Relaxed structures: P63/mmc Ti(0001) on Fd-3m Si(111)

7 cells of Ti(0001) on 4 of Si(111), with [41-50] along [10-1]; the film is strained by −0.9% and −0.9% in the plane and +0.6% along its normal. The learned potential PET-MAD placed the film on the substrate, for up to three pairs of terminations. DFT then relaxed up to 6 Å on each side of the interface, with the rest of the substrate held and the rest of the film rigid, and the same atoms of each slab alone.

The interface (H4Si64Ti35), relaxed in r2SCAN+rVV10:
103
Lattice="7.6806 0 0 -3.8403 6.6516 0 0 0 50.4" pbc="T T F"
H 0.012 0.006 7.565
H 3.852 0.006 7.565
H -1.909 3.332 7.565
H 1.932 3.332 7.565
Si 0.009 0.004 9.059
Si 3.849 0.004 9.059
Si -1.912 3.33 9.059
Si 1.929 3.33 9.059
Si 1.928 1.111 9.815
Si 5.768 1.111 9.815
Si 0.008 4.437 9.815
Si 3.848 4.437 9.815
Si 1.929 1.112 12.164
Si 5.77 1.112 12.164
Si 0.009 4.438 12.164
Si 3.85 4.438 12.164
Si 0.01 2.22 12.943
Si 3.85 2.22 12.943
Si -1.911 5.546 12.943
Si 1.93 5.546 12.943
Si 0 2.217 15.29
Si 3.84 2.217 15.29
Si -1.92 5.543 15.29
Si 1.92 5.543 15.29
Si 0 0 16.074
Si 3.84 0 16.074
Si -1.92 3.326 16.074
Si 1.92 3.326 16.074
Si 0 0 18.426
Si 3.84 0 18.426
Si -1.92 3.326 18.426
Si 1.92 3.326 18.426
Si 1.92 1.109 19.21
Si 5.76 1.109 19.21
Si 0 4.434 19.21
Si 3.84 4.434 19.21
Si 1.92 1.109 21.561
Si 5.76 1.109 21.561
Si 0 4.434 21.561
Si 3.84 4.434 21.561
Si 0 2.217 22.345
Si 3.84 2.217 22.345
Si -1.92 5.543 22.345
Si 1.92 5.543 22.345
Si 0 2.217 24.697
Si 3.84 2.217 24.697
Si -1.92 5.543 24.697
Si 1.92 5.543 24.697
Si 0 0 25.481
Si 3.84 0 25.481
Si -1.92 3.326 25.481
Si 1.92 3.326 25.481
Si 3.862 0.058 27.837
Si 1.955 3.277 27.837
Si 5.695 3.318 27.837
Si 7.677 0 27.86
Si -0.003 4.435 28.318
Si 1.917 1.067 28.703
Si 5.793 1.131 28.704
Si 3.8 4.456 28.705
Si -0.005 4.433 30.572
Si 1.954 0.917 31.123
Si 5.899 1.24 31.125
Si 3.649 4.497 31.127
Si 3.833 2.218 31.407
Si 0.224 2.419 31.636
Si -1.863 5.242 31.634
Si 1.624 5.639 31.635
Ti 4.4 0.659 33.461
Ti 2.202 2.502 33.461
Ti 4.898 3.489 33.462
Ti -0.009 4.433 33.474
Ti -0.636 1.549 33.824
Ti 2.8 5.334 33.827
Ti -2.202 6.421 33.822
Ti 3.825 2.218 35.793
Ti -1.15 3.253 35.883
Ti 1.573 4.046 35.884
Ti -0.474 6.01 35.878
Ti 5.988 0.32 35.968
Ti 1.095 1.293 35.968
Ti 4.386 5.042 35.97
Ti 4.375 0.635 38.25
Ti -0.562 1.585 38.25
Ti 2.181 2.535 38.25
Ti 4.924 3.485 38.25
Ti -0.014 4.436 38.25
Ti 2.729 5.386 38.25
Ti -2.208 6.336 38.25
Ti 6.024 0.316 40.619
Ti 1.086 1.266 40.619
Ti 3.83 2.216 40.619
Ti -1.108 3.167 40.619
Ti 1.635 4.117 40.619
Ti 4.378 5.067 40.619
Ti -0.559 6.017 40.619
Ti 4.378 0.63 42.804
Ti -0.559 1.581 42.804
Ti 2.184 2.531 42.804
Ti 4.927 3.481 42.804
Ti -0.01 4.431 42.804
Ti 2.733 5.382 42.804
Ti -2.205 6.332 42.804

The strained slab of P63/mmc Ti(0001) alone (Ti35), relaxed in r2SCAN+rVV10:
35
Lattice="7.6806 0 0 -3.8403 6.6516 0 0 0 22.4" pbc="T T F"
Ti 4.371 0.633 6.651
Ti -0.567 1.584 6.651
Ti 2.176 2.534 6.651
Ti 4.919 3.484 6.651
Ti -0.018 4.434 6.651
Ti 2.725 5.385 6.651
Ti -2.213 6.335 6.651
Ti 6.016 0.316 8.818
Ti 1.079 1.266 8.818
Ti 3.822 2.217 8.818
Ti -1.116 3.167 8.818
Ti 1.627 4.117 8.818
Ti 4.37 5.067 8.818
Ti -0.567 6.018 8.818
Ti 4.372 0.635 11.198
Ti -0.565 1.585 11.198
Ti 2.178 2.535 11.198
Ti 4.921 3.486 11.198
Ti -0.016 4.436 11.198
Ti 2.727 5.386 11.198
Ti -2.211 6.336 11.198
Ti 6.021 0.316 13.567
Ti 1.084 1.266 13.567
Ti 3.827 2.217 13.567
Ti -1.111 3.167 13.567
Ti 1.632 4.117 13.567
Ti 4.376 5.067 13.567
Ti -0.562 6.018 13.567
Ti 4.376 0.631 15.752
Ti -0.562 1.581 15.752
Ti 2.182 2.531 15.752
Ti 4.925 3.481 15.752
Ti -0.013 4.432 15.752
Ti 2.73 5.382 15.752
Ti -2.207 6.332 15.752
